Relaxed structures from a DFT study of one triplet O2 molecule in hydrogenated amorphous silicon nitride (SiN:H) with 20% H (modelled as Si44N62H26)

They can include metastable forms, forms that only their symmetry keeps from distorting, and reference structures, such as a clean host or a free molecule. Many lattices were held, and may come from another functional. Learned potentials proposed many of the starting structures, and made any amorphous part.

A cell of the film with one added O2 (26 H, 62 N, 2 O and 44 Si atoms, net moment 2 μB), relaxed in r2SCAN+rVV10:
134
Lattice="11.0636 -0.2972 -0.3035 -0.2843 11.68 0.162 -0.305 0.1654 11.3436" pbc="T T T"
N 9.332 0.937 0.157
Si 2.913 8.101 0.371
N 4.592 8.734 0.378
N 6.289 4.751 0.587
N 1.015 0.408 0.702
N 1.385 5.246 0.72
N 6.455 0.124 0.803
Si 4.853 1.008 0.909
N 10.379 3.441 0.983
Si 0.951 3.632 0.985
Si 1.721 10.709 1.006
Si 6.752 3.11 1.122
H 9.914 4.334 1.083
H 5.533 5.138 1.158
Si 10.501 8.13 1.217
H 9.148 8.667 1.417
Si 9.575 2.048 1.464
N 3.322 11.525 1.465
H 7.066 9.118 1.663
H 8.975 10.584 1.824
N 5.488 2.288 2.048
N 2.344 7.463 1.974
N 0.548 9.687 1.99
N 1.932 2.722 2.112
N 8.16 2.761 2.123
N 10.628 6.646 2.083
Si 4.931 8.771 2.107
Si 1.141 6.191 2.151
Si 1.185 1.168 2.291
N 6.448 9.426 2.429
H 7.699 5.402 2.522
Si 6.788 11.121 2.467
N 8.45 11.133 2.504
N 10.684 1.236 2.574
H 4.96 7.362 2.581
Si 3.261 11.207 3.147
H 3.752 4.292 3.202
N 3.702 9.507 3.181
N 8.373 5.229 3.273
H 7.825 8.206 3.255
Si 2.402 3.722 3.432
Si 9.498 6.506 3.434
Si 9.815 0.107 3.483
N 1.268 5.058 3.504
N 1.583 11.563 3.48
Si 2.642 8.18 3.571
Si 0.594 10.147 3.633
Si 5.82 1.747 3.693
Si 8.461 3.559 3.703
N 6.739 0.26 3.777
N 4.268 0.761 3.84
N 8.679 7.961 3.766
N 10.285 10.351 4.144
H 3.273 7.16 4.432
N 1.239 8.768 4.439
N 7.2 2.806 4.586
N 10.018 3.471 4.582
N 10.548 6.24 4.758
Si 9.133 9.228 4.809
N 9.212 0.79 4.941
N 2.359 2.758 4.867
Si 0.216 5.016 4.926
Si 3.559 1.538 5.127
Si 7.673 -0.004 5.23
H 6.898 9.42 5.24
H 4.845 3.487 5.277
N 5.011 2.482 5.37
N 7.726 9.992 5.415
Si 9.968 2.154 5.742
Si 0.303 7.921 5.661
N 10.122 8.602 6.056
Si 6.604 2.361 6.161
N 1.249 4.848 6.309
Si 1.826 3.256 6.442
N 3.28 0.635 6.546
H -0.102 11.549 6.464
N 6.848 0.636 6.646
H 2.55 11.399 6.694
H 9.013 2.458 6.84
H 1.811 9.995 6.845
N 0.458 2.292 6.868
O 7.78 6.209 6.878
N 1.368 7.514 6.892
H 6.786 3.31 7.261
O 8.742 5.572 7.288
N 3.256 3.187 7.466
Si 10.148 9.571 7.481
N -0.256 11.433 7.466
Si 1.553 5.982 7.561
H 7.856 9.17 7.643
Si 1.69 8.902 7.822
Si 3.517 1.511 7.982
N 3.259 5.989 8.034
Si 0.54 1.149 8.178
N 8.599 9.525 8.237
H 4.717 9.745 8.236
Si 6.31 0.068 8.324
N 5.152 1.393 8.64
Si 3.686 4.436 8.584
N 3.162 8.725 8.64
H 9.503 1.074 8.743
N 0.304 9.185 8.791
N 5.418 10.107 8.887
N 2.116 1.338 9.018
N 10.457 1.116 9.115
N 0.672 5.757 9.05
H -0.237 6.213 9.081
N 5.269 4.258 9.246
Si 3.642 7.177 9.224
H 3.135 9.435 9.385
N 7.589 0.037 9.525
N 5.284 7.158 9.786
Si 8.214 10.163 9.771
Si 5.327 2.625 9.901
N 2.67 4.218 9.935
H 7.44 5.667 9.898
H 0.134 2.955 10.214
Si 6.009 5.544 10.233
Si 2.372 2.547 10.313
Si 5.526 8.889 10.316
Si 0.027 9.423 10.424
N 9.826 10.363 10.448
Si 1.695 5.548 10.46
N 2.629 6.975 10.607
Si 10.397 0.367 10.698
H 10.561 6.845 10.733
N 7.174 9.141 10.747
N 3.968 2.134 10.928
N 6.717 2.513 10.88
N 10.358 7.82 10.916
Si 7.385 0.909 11.021
N 0.831 2.879 10.961
H 7.671 8.32 11.096
N 1.638 9.682 11.134

A cell of the film with one added O2 (26 H, 62 N, 2 O and 44 Si atoms, net moment 2 μB), relaxed in r2SCAN+rVV10:
134
Lattice="11.0636 -0.2972 -0.3035 -0.2843 11.68 0.162 -0.305 0.1654 11.3436" pbc="T T T"
N 9.344 0.936 0.16
Si 2.926 8.094 0.384
N 4.602 8.732 0.392
N 6.279 4.74 0.614
N 1.029 0.399 0.709
N 1.398 5.237 0.729
N 6.463 0.114 0.807
Si 4.86 0.998 0.917
N 10.392 3.435 1.003
Si 0.961 3.623 0.994
Si 1.732 10.698 1.015
Si 6.757 3.1 1.137
H 9.923 4.328 1.083
H 5.512 5.107 1.185
Si 10.512 8.119 1.228
H 9.159 8.656 1.429
Si 9.585 2.041 1.472
N 3.332 11.514 1.475
H 7.076 9.103 1.675
H 8.982 10.569 1.819
N 2.355 7.453 1.985
N 0.559 9.678 1.997
N 5.494 2.274 2.059
N 1.942 2.712 2.121
N 8.169 2.749 2.131
N 10.64 6.637 2.096
Si 4.94 8.762 2.12
Si 1.152 6.18 2.163
Si 1.195 1.157 2.299
N 6.459 9.415 2.441
H 7.716 5.385 2.524
Si 6.797 11.11 2.47
N 8.46 11.12 2.499
N 10.694 1.223 2.579
H 4.969 7.352 2.591
H 3.761 4.282 3.21
N 3.712 9.496 3.194
Si 3.27 11.195 3.158
N 8.387 5.214 3.278
H 7.834 8.19 3.263
Si 2.411 3.713 3.441
Si 9.508 6.492 3.446
Si 9.823 0.09 3.481
N 1.278 5.048 3.517
N 1.592 11.552 3.49
Si 2.652 8.168 3.582
Si 0.604 10.134 3.64
Si 5.829 1.733 3.702
Si 8.472 3.546 3.712
N 6.75 0.246 3.782
N 8.687 7.946 3.777
N 4.278 0.747 3.852
N 10.291 10.335 4.146
H 3.283 7.15 4.444
N 1.247 8.756 4.448
N 7.211 2.792 4.593
N 10.03 3.456 4.594
N 10.555 6.226 4.774
Si 9.142 9.215 4.816
N 9.223 0.772 4.938
N 2.37 2.748 4.877
Si 0.225 5.004 4.941
Si 3.57 1.527 5.136
Si 7.682 -0.018 5.235
H 6.906 9.408 5.241
H 4.857 3.476 5.283
N 5.022 2.471 5.376
N 7.733 9.978 5.421
Si 9.98 2.13 5.742
Si 0.311 7.91 5.67
N 10.133 8.594 6.064
Si 6.615 2.349 6.167
N 1.265 4.84 6.322
Si 1.84 3.247 6.452
H -0.081 11.533 6.466
N 3.293 0.627 6.557
N 6.857 0.624 6.652
H 2.57 11.389 6.707
H 9.013 2.393 6.834
N 0.47 2.284 6.876
N 1.383 7.509 6.898
H 1.821 9.991 6.855
H 6.788 3.299 7.265
N 3.273 3.18 7.474
Si 10.158 9.564 7.488
N -0.241 11.422 7.467
Si 1.577 5.979 7.568
H 7.864 9.183 7.645
Si 1.699 8.897 7.83
Si 3.531 1.506 7.991
N 3.283 5.986 8.039
O 8.938 4.663 8.079
Si 0.555 1.136 8.182
N 8.609 9.526 8.244
Si 6.321 0.063 8.334
H 4.72 9.744 8.253
Si 3.701 4.431 8.591
H 9.518 1.051 8.747
N 5.166 1.391 8.652
N 3.168 8.72 8.654
N 0.311 9.175 8.8
N 5.424 10.104 8.901
N 2.128 1.329 9.025
O 9.064 3.884 9.017
N 10.472 1.094 9.118
N 0.696 5.782 9.061
H -0.154 6.341 9.096
Si 3.655 7.173 9.234
N 5.279 4.258 9.268
H 3.135 9.426 9.402
N 7.6 0.032 9.533
N 5.292 7.159 9.801
Si 8.224 10.159 9.781
Si 5.336 2.622 9.915
N 2.667 4.21 9.931
H 7.437 5.699 9.966
H 0.145 2.969 10.217
Si 2.378 2.539 10.318
Si 6.005 5.548 10.266
Si 5.534 8.888 10.33
Si 0.036 9.413 10.434
Si 1.71 5.547 10.47
N 9.835 10.353 10.462
N 2.651 6.966 10.624
Si 10.41 0.36 10.706
H 10.565 6.831 10.75
N 7.183 9.138 10.757
N 3.974 2.129 10.938
N 6.723 2.508 10.895
N 10.369 7.808 10.927
Si 7.395 0.905 11.029
N 0.834 2.868 10.968
H 7.679 8.315 11.102
N 1.648 9.672 11.143

A cell of the film with one added O2 (26 H, 62 N, 2 O and 44 Si atoms, net moment 2 μB), relaxed in r2SCAN+rVV10:
134
Lattice="11.0636 -0.2972 -0.3035 -0.2843 11.68 0.162 -0.305 0.1654 11.3436" pbc="T T T"
H 7.97 8.358 -0.038
N 9.333 0.972 0.163
Si 2.91 8.092 0.383
N 4.597 8.72 0.394
O 8.637 6.164 0.475
N 6.128 4.672 0.555
N 1.026 0.399 0.731
N 1.406 5.216 0.744
N 6.455 0.124 0.805
Si 4.845 1 0.924
H 9.907 4.302 0.911
Si 0.968 3.611 1.025
Si 1.749 10.715 1.027
Si 6.711 3.101 1.132
N 10.417 3.454 1.12
H 5.398 5.083 1.139
O 7.694 6.694 1.08
Si 10.592 8.111 1.258
H 9.233 8.663 1.394
Si 9.57 2.058 1.494
N 3.331 11.514 1.499
H 7.078 9.096 1.706
H 8.984 10.605 1.801
N 2.355 7.447 1.991
N 0.607 9.681 2.022
N 5.472 2.266 2.07
N 1.945 2.7 2.138
N 8.142 2.789 2.122
Si 4.933 8.759 2.122
Si 1.153 6.167 2.168
N 10.655 6.639 2.153
Si 1.187 1.155 2.324
N 6.447 9.422 2.449
Si 6.789 11.117 2.464
N 8.453 11.129 2.496
N 10.682 1.224 2.59
H 4.974 7.35 2.597
H 7.44 5.54 3.031
H 3.771 4.268 3.22
N 3.708 9.492 3.204
Si 3.27 11.193 3.182
H 7.842 8.208 3.252
N 8.327 5.244 3.433
Si 9.81 0.094 3.489
Si 2.416 3.71 3.454
N 1.296 5.051 3.534
Si 9.495 6.495 3.488
N 1.593 11.563 3.523
Si 2.646 8.165 3.59
Si 5.817 1.729 3.711
Si 8.45 3.555 3.723
Si 0.612 10.144 3.666
N 6.744 0.247 3.779
N 8.683 7.96 3.781
N 4.278 0.741 3.877
N 10.284 10.34 4.15
H 3.276 7.146 4.452
N 1.249 8.762 4.468
N 7.191 2.787 4.594
N 10.028 3.456 4.571
N 10.56 6.228 4.797
Si 9.135 9.223 4.825
N 9.206 0.779 4.945
N 2.36 2.744 4.882
Si 0.225 5.005 4.943
Si 7.667 -0.012 5.238
Si 3.558 1.525 5.154
H 6.899 9.415 5.234
H 4.831 3.481 5.307
N 5.004 2.477 5.398
N 7.725 9.985 5.427
Si 9.964 2.146 5.736
Si 0.308 7.916 5.685
N 10.124 8.599 6.072
Si 6.598 2.354 6.176
N 1.246 4.835 6.334
Si 1.815 3.239 6.45
H -0.103 11.543 6.467
N 3.266 0.614 6.563
N 6.838 0.629 6.652
H 2.551 11.373 6.702
H 9.006 2.457 6.831
N 0.447 2.28 6.865
N 1.364 7.511 6.921
H 1.8 9.991 6.865
H 6.794 3.304 7.273
N 3.232 3.159 7.476
Si 10.146 9.573 7.493
N -0.264 11.429 7.468
Si 1.538 5.975 7.583
H 7.849 9.185 7.659
Si 1.686 8.901 7.844
Si 3.494 1.489 7.999
N 3.247 5.976 8.045
Si 0.52 1.146 8.181
H 4.741 9.728 8.233
Si 6.301 0.068 8.332
N 8.599 9.529 8.253
Si 3.634 4.412 8.589
H 9.482 1.048 8.743
N 5.127 1.373 8.658
N 3.163 8.72 8.65
N 0.295 9.189 8.811
N 5.429 10.096 8.894
N 2.091 1.319 9.034
N 10.438 1.128 9.105
N 0.637 5.79 9.071
H -0.13 6.459 9.128
N 5.208 4.225 9.238
Si 3.638 7.168 9.23
H 3.159 9.435 9.389
N 7.592 0.073 9.516
N 5.281 7.149 9.787
Si 8.22 10.207 9.773
Si 5.29 2.608 9.915
N 2.586 4.198 9.92
H 7.361 5.552 9.878
H 0.156 3.103 10.222
Si 5.931 5.502 10.226
Si 2.333 2.526 10.328
Si 5.532 8.885 10.33
Si 0.055 9.465 10.446
Si 1.665 5.567 10.475
N 9.832 10.396 10.451
N 2.638 6.965 10.62
H 9.949 7.122 10.582
Si 10.418 0.417 10.705
N 7.168 9.208 10.751
N 3.933 2.121 10.947
N 6.687 2.514 10.887
Si 7.384 0.925 11.023
N 0.777 2.836 10.992
N 1.663 9.704 11.148
N -0.46 8.081 11.287

A cell of the film with one added O2 (26 H, 62 N, 2 O and 44 Si atoms, net moment 2 μB), relaxed in r2SCAN+rVV10:
134
Lattice="11.0636 -0.2972 -0.3035 -0.2843 11.68 0.162 -0.305 0.1654 11.3436" pbc="T T T"
H 7.969 8.285 -0.067
N 9.337 0.906 0.154
Si 2.907 8.093 0.367
N 4.587 8.752 0.375
N 6.237 4.649 0.522
N 1.008 0.4 0.712
N 1.44 5.215 0.743
N 6.459 0.119 0.796
Si 4.86 1.011 0.905
N 10.386 3.421 0.929
Si 0.973 3.614 0.985
Si 1.737 10.72 1.007
Si 6.762 3.069 1.105
H 5.503 5.044 1.11
H 9.966 4.315 1.151
Si 10.58 8.11 1.224
Si 9.584 2.033 1.44
H 9.207 8.628 1.36
O 7.097 6.948 1.478
N 3.319 11.547 1.473
H 7.017 9.109 1.754
H 8.964 10.562 1.822
N 5.5 2.275 2.047
N 2.343 7.468 1.975
N 0.585 9.689 1.998
N 1.934 2.706 2.127
N 8.173 2.726 2.115
Si 1.165 6.176 2.148
N 10.663 6.642 2.099
Si 4.859 8.865 2.109
Si 1.172 1.166 2.301
H 8.112 5.186 2.261
O 6.533 6.597 2.527
N 6.386 9.461 2.485
Si 6.781 11.138 2.474
N 8.444 11.104 2.51
N 10.67 1.23 2.571
H 4.749 7.474 2.596
H 3.759 4.28 3.199
N 8.539 5.142 3.183
H 7.887 8.2 3.249
N 3.644 9.562 3.193
Si 3.237 11.253 3.161
Si 2.408 3.713 3.438
Si 9.552 6.491 3.44
Si 9.81 0.095 3.48
N 1.274 5.047 3.514
N 1.568 11.583 3.502
Si 2.641 8.19 3.57
Si 0.603 10.147 3.645
Si 5.83 1.757 3.698
Si 8.514 3.505 3.708
N 6.747 0.272 3.786
N 4.272 0.787 3.844
N 8.715 7.939 3.781
N 10.287 10.343 4.143
H 3.291 7.186 4.434
N 1.234 8.761 4.447
N 7.223 2.811 4.588
N 10.052 3.43 4.613
N 10.561 6.221 4.789
Si 9.148 9.219 4.819
N 9.221 0.774 4.947
N 2.372 2.758 4.878
Si 0.23 4.997 4.943
Si 3.578 1.551 5.143
Si 7.679 -0.016 5.232
H 6.904 9.414 5.196
H 4.87 3.498 5.291
N 5.034 2.491 5.38
N 7.729 9.977 5.41
Si 0.314 7.911 5.674
Si 9.992 2.119 5.765
N 10.136 8.598 6.065
Si 6.629 2.358 6.164
N 1.266 4.837 6.325
N 3.302 0.627 6.547
Si 1.839 3.246 6.453
H -0.083 11.54 6.477
N 6.858 0.628 6.643
H 2.588 11.385 6.682
N 0.483 2.272 6.881
H 9.035 2.411 6.866
N 1.386 7.508 6.899
H 1.824 9.994 6.854
H 6.826 3.302 7.266
N 3.27 3.171 7.468
Si 10.16 9.563 7.487
N -0.249 11.426 7.477
Si 1.573 5.976 7.57
H 7.865 9.164 7.628
Si 1.707 8.896 7.826
Si 3.532 1.497 7.986
N 3.285 5.986 8.026
Si 0.561 1.136 8.192
N 8.607 9.501 8.235
H 4.753 9.718 8.224
Si 6.321 0.059 8.315
N 5.165 1.379 8.639
Si 3.7 4.429 8.573
N 3.179 8.718 8.641
H 9.522 1.083 8.746
N 0.314 9.172 8.79
N 5.442 10.091 8.881
N 2.136 1.322 9.026
N 10.475 1.115 9.122
N 0.682 5.769 9.058
H -0.128 6.383 9.117
N 5.288 4.243 9.211
Si 3.66 7.168 9.225
H 3.17 9.436 9.378
N 7.606 0.036 9.503
N 5.3 7.149 9.793
Si 8.22 10.166 9.757
Si 5.347 2.618 9.89
N 2.675 4.22 9.918
H 7.452 5.655 9.908
H 0.158 2.937 10.22
Si 6.011 5.52 10.215
Si 2.394 2.549 10.306
Si 5.54 8.883 10.324
Si 0.06 9.429 10.422
N 9.836 10.354 10.424
Si 1.7 5.552 10.468
N 2.653 6.967 10.611
H 9.931 7.083 10.577
Si 10.403 0.351 10.694
N 7.179 9.174 10.752
N 3.988 2.136 10.921
N 6.74 2.487 10.861
Si 7.393 0.887 11.006
N 0.86 2.864 10.963
N 1.654 9.698 11.136
N -0.474 8.054 11.26
